Relaxed structures: P63/mmc Ta2AlC(0001) on C2/m TaSb2(10-1)

12 cells of Ta2AlC(0001) on 3 of TaSb2(10-1), with [1-210] along [101]; the film is strained by +3.6% and +1.8% in the plane and −2.1% along its normal. The learned potential PET-MAD placed the film on the substrate, for up to three pairs of terminations. DFT then relaxed up to 6 Å on each side of the interface, with the rest of the substrate held and the rest of the film rigid, and the same atoms of each slab alone.

The interface (24 Al, 24 C, 36 Sb and 66 Ta atoms), relaxed in r2SCAN+rVV10:
150
Lattice="0 9.3698 0 -11.0156 0 0 0 0 38.4" pbc="T T F"
Sb -9.179 2.496 7.012
Sb -5.508 2.496 7.012
Sb -1.836 2.496 7.012
Sb -9.177 6.29 7.509
Sb -5.505 6.29 7.509
Sb -1.834 6.29 7.509
Ta -7.346 4.343 8.439
Ta -3.674 4.343 8.439
Ta -0.002 4.343 8.439
Ta -7.343 1.392 8.992
Ta -3.672 1.392 8.992
Ta 0 1.392 8.992
Sb -9.175 8.525 9.289
Sb -5.503 8.525 9.289
Sb -1.832 8.525 9.289
Sb -9.18 3.136 10.31
Sb -5.509 3.136 10.31
Sb -1.837 3.136 10.31
Sb -7.345 5.812 10.878
Sb -3.673 5.812 10.878
Sb -0.001 5.812 10.878
Sb -11.014 0.313 11.61
Sb -7.343 0.313 11.61
Sb -3.671 0.313 11.61
Ta -9.18 7.598 12.199
Ta -5.508 7.598 12.199
Ta -1.836 7.598 12.199
Ta -9.168 4.607 12.824
Ta -1.847 4.623 12.78
Ta -5.525 4.603 12.858
Sb -10.974 2.523 13.331
Sb -7.377 2.499 13.406
Sb -3.686 2.492 13.375
Sb -11.011 6.384 14.155
Sb -7.354 6.437 14.182
Sb -3.697 6.407 14.187
Sb -9.167 9.037 14.723
Sb -5.484 9.018 14.786
Sb -1.829 8.955 14.927
Sb -1.775 3.694 15.434
Sb -5.506 3.6 15.636
Sb -9.184 3.701 15.726
Ta -0.014 1.485 15.918
Ta -7.413 1.449 16.01
Ta -3.6 1.483 15.99
Ta -7.308 8.015 16.826
Ta -3.839 7.711 17.013
Sb -2.324 5.461 17.732
Sb -6.001 5.7 17.65
Sb -9.609 6.511 17.688
Ta -1.154 8.582 17.829
Sb -9.396 0.548 17.872
Sb -5.43 0.607 17.865
Sb -1.688 2.022 18.015
Ta -7.505 0.576 20.01
Ta -7.565 3.7 20.029
Ta -4.722 5.28 20.044
Ta -7.591 6.826 19.974
Ta -4.763 2.149 20.121
Ta -10.342 2.16 20.063
Ta -2.077 3.753 20.106
Ta -10.3 5.251 20.061
Ta -2.073 6.933 20.079
Ta -10.361 8.356 20.06
Ta -4.787 8.384 20.051
Ta -2.05 0.52 20.211
C -8.473 2.141 21.197
C -5.734 3.719 21.199
C -8.481 5.259 21.203
C -5.723 6.824 21.197
C -8.452 8.388 21.194
C -5.699 0.591 21.279
C -0.194 0.592 21.28
C -2.977 2.166 21.322
C -0.246 3.713 21.265
C -2.956 5.311 21.306
C -0.214 6.797 21.259
C -3.019 8.383 21.349
Ta -9.367 0.58 22.442
Ta -9.395 3.706 22.439
Ta -6.654 5.276 22.424
Ta -6.641 8.375 22.447
Ta -3.907 0.588 22.526
Ta -6.656 2.152 22.455
Ta -1.128 2.157 22.5
Ta -3.915 3.727 22.489
Ta -1.134 5.266 22.487
Ta -9.371 6.828 22.457
Ta -3.919 6.821 22.498
Ta -1.117 8.374 22.509
Al -7.58 0.583 24.672
Al -2.072 0.583 24.672
Al -10.334 2.145 24.672
Al -4.826 2.145 24.672
Al -7.58 3.706 24.672
Al -2.072 3.706 24.672
Al -10.334 5.268 24.672
Al -4.826 5.268 24.672
Al -7.58 6.83 24.672
Al -2.072 6.83 24.672
Al -10.334 8.391 24.672
Al -4.826 8.391 24.672
Ta -9.41 0.583 26.864
Ta -3.902 0.583 26.864
Ta -6.656 2.144 26.864
Ta -1.149 2.144 26.864
Ta -9.41 3.706 26.864
Ta -3.902 3.706 26.864
Ta -6.656 5.268 26.864
Ta -1.149 5.268 26.864
Ta -9.41 6.829 26.864
Ta -3.902 6.829 26.864
Ta -6.656 8.391 26.864
Ta -1.149 8.391 26.864
C -5.735 0.582 28.089
C -0.227 0.582 28.089
C -8.488 2.143 28.089
C -2.981 2.143 28.089
C -5.735 3.705 28.089
C -0.227 3.705 28.089
C -8.488 5.266 28.089
C -2.981 5.266 28.089
C -5.735 6.828 28.089
C -0.227 6.828 28.089
C -8.488 8.39 28.089
C -2.981 8.39 28.089
Ta -7.569 0.581 29.306
Ta -2.061 0.581 29.306
Ta -10.322 2.143 29.306
Ta -4.815 2.143 29.306
Ta -7.569 3.705 29.306
Ta -2.061 3.705 29.306
Ta -10.322 5.266 29.306
Ta -4.815 5.266 29.306
Ta -7.569 6.828 29.306
Ta -2.061 6.828 29.306
Ta -10.322 8.39 29.306
Ta -4.815 8.39 29.306
Al -9.391 0.579 31.49
Al -3.883 0.579 31.49
Al -6.637 2.141 31.49
Al -1.129 2.141 31.49
Al -9.391 3.702 31.49
Al -3.883 3.702 31.49
Al -6.637 5.264 31.49
Al -1.129 5.264 31.49
Al -9.391 6.826 31.49
Al -3.883 6.826 31.49
Al -6.637 8.387 31.49
Al -1.129 8.387 31.49

The strained slab of P63/mmc Ta2AlC(0001) alone (24 Al, 24 C and 48 Ta atoms), relaxed in r2SCAN+rVV10:
96
Lattice="0 9.3698 0 -11.0156 0 0 0 0 25.6" pbc="T T F"
Ta -7.621 0.504 7.106
Ta -2.113 0.504 7.106
Ta -10.375 2.066 7.106
Ta -4.867 2.066 7.106
Ta -7.621 3.628 7.106
Ta -2.113 3.628 7.106
Ta -10.375 5.189 7.106
Ta -4.867 5.189 7.106
Ta -7.621 6.751 7.106
Ta -2.113 6.751 7.106
Ta -10.375 8.312 7.106
Ta -4.867 8.312 7.106
C -5.773 0.504 8.255
C -0.266 0.504 8.255
C -8.527 2.066 8.255
C -3.02 2.066 8.255
C -5.773 3.628 8.255
C -0.266 3.628 8.255
C -8.527 5.189 8.255
C -3.02 5.189 8.255
C -5.773 6.751 8.255
C -0.266 6.751 8.255
C -8.527 8.312 8.255
C -3.02 8.312 8.255
Ta -9.438 0.504 9.491
Ta -3.93 0.504 9.491
Ta -6.684 2.066 9.491
Ta -1.176 2.066 9.491
Ta -9.438 3.628 9.491
Ta -3.93 3.628 9.491
Ta -6.684 5.189 9.491
Ta -1.176 5.189 9.491
Ta -9.438 6.751 9.491
Ta -3.93 6.751 9.491
Ta -6.684 8.312 9.491
Ta -1.176 8.312 9.491
Al -7.626 0.505 11.7
Al -2.118 0.505 11.7
Al -10.38 2.066 11.7
Al -4.872 2.066 11.7
Al -7.626 3.628 11.7
Al -2.118 3.628 11.7
Al -10.38 5.189 11.7
Al -4.872 5.189 11.7
Al -7.626 6.751 11.7
Al -2.118 6.751 11.7
Al -10.38 8.313 11.7
Al -4.872 8.313 11.7
Ta -9.456 0.504 13.892
Ta -3.948 0.504 13.892
Ta -6.702 2.066 13.892
Ta -1.194 2.066 13.892
Ta -9.456 3.628 13.892
Ta -3.948 3.628 13.892
Ta -6.702 5.189 13.892
Ta -1.194 5.189 13.892
Ta -9.456 6.751 13.892
Ta -3.948 6.751 13.892
Ta -6.702 8.312 13.892
Ta -1.194 8.312 13.892
C -5.78 0.503 15.117
C -0.272 0.503 15.117
C -8.534 2.065 15.117
C -3.026 2.065 15.117
C -5.78 3.626 15.117
C -0.272 3.626 15.117
C -8.534 5.188 15.117
C -3.026 5.188 15.117
C -5.78 6.75 15.117
C -0.272 6.75 15.117
C -8.534 8.311 15.117
C -3.026 8.311 15.117
Ta -7.614 0.503 16.334
Ta -2.106 0.503 16.334
Ta -10.368 2.065 16.334
Ta -4.86 2.065 16.334
Ta -7.614 3.626 16.334
Ta -2.106 3.626 16.334
Ta -10.368 5.188 16.334
Ta -4.86 5.188 16.334
Ta -7.614 6.75 16.334
Ta -2.106 6.75 16.334
Ta -10.368 8.311 16.334
Ta -4.86 8.311 16.334
Al -9.437 0.501 18.518
Al -3.929 0.501 18.518
Al -6.683 2.062 18.518
Al -1.175 2.062 18.518
Al -9.437 3.624 18.518
Al -3.929 3.624 18.518
Al -6.683 5.186 18.518
Al -1.175 5.186 18.518
Al -9.437 6.747 18.518
Al -3.929 6.747 18.518
Al -6.683 8.309 18.518
Al -1.175 8.309 18.518

The interface (24 Al, 24 C, 36 Sb and 66 Ta atoms), relaxed in r2SCAN+rVV10:
150
Lattice="0 9.3698 0 -11.0156 0 0 0 0 38.4" pbc="T T F"
Sb -9.179 2.496 7.046
Sb -5.508 2.496 7.046
Sb -1.836 2.496 7.046
Sb -9.177 6.29 7.544
Sb -5.505 6.29 7.544
Sb -1.834 6.29 7.544
Ta -7.346 4.343 8.474
Ta -3.674 4.343 8.474
Ta -0.002 4.343 8.474
Ta -7.343 1.392 9.026
Ta -3.672 1.392 9.026
Ta 0 1.392 9.026
Sb -9.175 8.525 9.324
Sb -5.503 8.525 9.324
Sb -1.832 8.525 9.324
Sb -9.18 3.136 10.345
Sb -5.509 3.136 10.345
Sb -1.837 3.136 10.345
Sb -7.345 5.812 10.913
Sb -3.673 5.812 10.913
Sb -0.001 5.812 10.913
Sb -11.014 0.313 11.644
Sb -7.343 0.313 11.644
Sb -3.671 0.313 11.644
Ta -9.18 7.598 12.233
Ta -5.508 7.598 12.233
Ta -1.836 7.598 12.233
Ta -9.178 4.604 12.893
Ta -5.517 4.607 12.897
Ta -1.831 4.603 12.884
Sb -10.999 2.503 13.417
Sb -7.348 2.503 13.43
Sb -3.686 2.513 13.383
Sb -11.012 6.418 14.191
Sb -7.35 6.424 14.212
Sb -3.673 6.428 14.177
Sb -1.812 9.066 14.733
Sb -9.173 9.044 14.817
Sb -5.541 9.063 14.766
Sb -9.176 3.698 15.719
Sb -5.522 3.683 15.724
Sb -1.825 3.661 15.668
Ta -3.675 1.537 15.986
Ta -10.966 1.529 16.05
Ta -7.383 1.517 16.056
Ta -3.689 7.933 16.686
Ta -10.982 7.9 16.769
Ta -7.378 7.898 16.829
Sb -1.881 5.925 17.473
Sb -9.209 5.863 17.619
Sb -5.446 5.964 17.558
Sb -1.84 0.4 17.754
Sb -5.444 0.532 17.852
Sb -9.226 0.467 18.068
Al -10.533 2.288 19.835
Al -7.419 6.882 19.79
Al -10.609 7.888 19.775
Al -7.514 3.454 19.902
Al -1.864 3.771 19.929
Al -4.463 8.132 19.886
Al -7.162 0.414 19.965
Al -4.647 1.945 20.013
Al -10.161 5.004 19.957
Al -4.815 5.075 19.983
Al -2.082 6.673 20.026
Al -2.022 0.495 20.213
Ta -9.318 0.424 22.045
Ta -6.544 1.991 22.127
Ta -9.293 3.53 22.115
Ta -3.768 3.556 22.103
Ta -6.581 5.107 22.091
Ta -1 5.129 22.149
Ta -3.795 6.641 22.143
Ta -9.298 6.692 22.067
Ta -6.512 8.225 22.091
Ta -1.047 8.225 22.138
Ta -3.808 0.422 22.178
Ta -1.032 2.02 22.171
C -5.638 0.424 23.347
C -0.106 0.429 23.317
C -8.386 1.967 23.309
C -5.623 3.562 23.313
C -8.389 5.118 23.306
C -2.855 5.104 23.344
C -5.632 6.657 23.323
C -0.092 6.686 23.339
C -8.369 8.249 23.278
C -2.874 1.998 23.355
C -0.104 3.566 23.359
C -2.871 8.222 23.356
Ta -7.468 0.42 24.526
Ta -10.197 1.982 24.547
Ta -7.465 3.551 24.537
Ta -10.19 5.123 24.548
Ta -4.711 5.104 24.544
Ta -7.466 6.681 24.525
Ta -10.193 8.245 24.531
Ta -1.94 0.43 24.558
Ta -4.709 1.998 24.553
Ta -1.945 3.556 24.568
Ta -1.938 6.672 24.564
Ta -4.713 8.225 24.559
Al -9.277 0.428 26.737
Al -3.769 0.428 26.737
Al -6.523 1.989 26.737
Al -1.015 1.989 26.737
Al -9.277 3.551 26.737
Al -3.769 3.551 26.737
Al -6.523 5.113 26.737
Al -1.015 5.113 26.737
Al -9.277 6.674 26.737
Al -3.769 6.674 26.737
Al -6.523 8.236 26.737
Al -1.015 8.236 26.737
Ta -7.448 0.431 28.925
Ta -1.94 0.431 28.925
Ta -10.202 1.992 28.925
Ta -4.694 1.992 28.925
Ta -7.448 3.554 28.925
Ta -1.94 3.554 28.925
Ta -10.202 5.115 28.925
Ta -4.694 5.115 28.925
Ta -7.448 6.677 28.925
Ta -1.94 6.677 28.925
Ta -10.202 8.239 28.925
Ta -4.694 8.239 28.925
C -5.617 0.43 30.115
C -0.109 0.43 30.115
C -8.371 1.992 30.115
C -2.863 1.992 30.115
C -5.617 3.554 30.115
C -0.109 3.554 30.115
C -8.371 5.115 30.115
C -2.863 5.115 30.115
C -5.617 6.677 30.115
C -0.109 6.677 30.115
C -8.371 8.238 30.115
C -2.863 8.238 30.115
Ta -9.289 0.429 31.355
Ta -3.781 0.429 31.355
Ta -6.535 1.991 31.355
Ta -1.028 1.991 31.355
Ta -9.289 3.553 31.355
Ta -3.781 3.553 31.355
Ta -6.535 5.114 31.355
Ta -1.028 5.114 31.355
Ta -9.289 6.676 31.355
Ta -3.781 6.676 31.355
Ta -6.535 8.238 31.355
Ta -1.028 8.238 31.355

The strained slab of P63/mmc Ta2AlC(0001) alone (24 Al, 24 C and 48 Ta atoms), relaxed in r2SCAN+rVV10:
96
Lattice="0 9.3698 0 -11.0156 0 0 0 0 25.6" pbc="T T F"
Al -7.476 0.458 7.102
Al -1.968 0.459 7.103
Al -10.23 2.019 7.103
Al -4.722 2.02 7.102
Al -7.477 3.582 7.102
Al -1.968 3.58 7.103
Al -10.232 5.144 7.103
Al -4.724 5.143 7.103
Al -7.476 6.705 7.102
Al -1.966 6.706 7.102
Al -10.23 8.267 7.103
Al -4.722 8.267 7.102
Ta -9.309 0.459 9.298
Ta -3.802 0.46 9.297
Ta -6.556 2.021 9.297
Ta -1.048 2.021 9.298
Ta -9.31 3.583 9.297
Ta -3.802 3.583 9.297
Ta -6.556 5.144 9.297
Ta -1.048 5.144 9.298
Ta -9.31 6.706 9.297
Ta -3.802 6.706 9.297
Ta -6.556 8.268 9.297
Ta -1.048 8.268 9.298
C -5.63 0.46 10.506
C -0.122 0.46 10.507
C -8.384 2.021 10.506
C -2.876 2.021 10.506
C -5.63 3.583 10.506
C -0.122 3.583 10.506
C -8.384 5.144 10.506
C -2.876 5.144 10.506
C -5.63 6.706 10.506
C -0.122 6.706 10.506
C -8.384 8.268 10.506
C -2.876 8.268 10.506
Ta -7.462 0.46 11.716
Ta -1.954 0.459 11.716
Ta -10.216 2.021 11.716
Ta -4.708 2.021 11.716
Ta -7.462 3.583 11.716
Ta -1.955 3.583 11.716
Ta -10.216 5.144 11.716
Ta -4.708 5.144 11.716
Ta -7.462 6.706 11.716
Ta -1.955 6.706 11.716
Ta -10.216 8.268 11.716
Ta -4.708 8.268 11.715
Al -9.29 0.457 13.903
Al -3.783 0.457 13.903
Al -6.536 2.019 13.903
Al -1.029 2.019 13.903
Al -9.29 3.581 13.903
Al -3.783 3.581 13.903
Al -6.536 5.142 13.903
Al -1.029 5.142 13.903
Al -9.29 6.704 13.903
Al -3.783 6.704 13.903
Al -6.536 8.266 13.903
Al -1.029 8.266 13.903
Ta -7.461 0.46 16.091
Ta -1.953 0.46 16.091
Ta -10.215 2.022 16.091
Ta -4.707 2.022 16.091
Ta -7.461 3.583 16.091
Ta -1.953 3.583 16.091
Ta -10.215 5.145 16.091
Ta -4.707 5.145 16.091
Ta -7.461 6.707 16.091
Ta -1.953 6.707 16.091
Ta -10.215 8.268 16.091
Ta -4.707 8.268 16.091
C -5.63 0.46 17.281
C -0.122 0.46 17.281
C -8.384 2.022 17.281
C -2.876 2.022 17.281
C -5.63 3.583 17.281
C -0.122 3.583 17.281
C -8.384 5.145 17.281
C -2.876 5.145 17.281
C -5.63 6.707 17.281
C -0.122 6.707 17.281
C -8.384 8.268 17.281
C -2.876 8.268 17.281
Ta -9.303 0.459 18.521
Ta -3.795 0.459 18.521
Ta -6.549 2.021 18.521
Ta -1.041 2.021 18.521
Ta -9.303 3.582 18.521
Ta -3.795 3.582 18.521
Ta -6.549 5.144 18.521
Ta -1.041 5.144 18.521
Ta -9.303 6.706 18.521
Ta -3.795 6.706 18.521
Ta -6.549 8.267 18.521
Ta -1.041 8.267 18.521
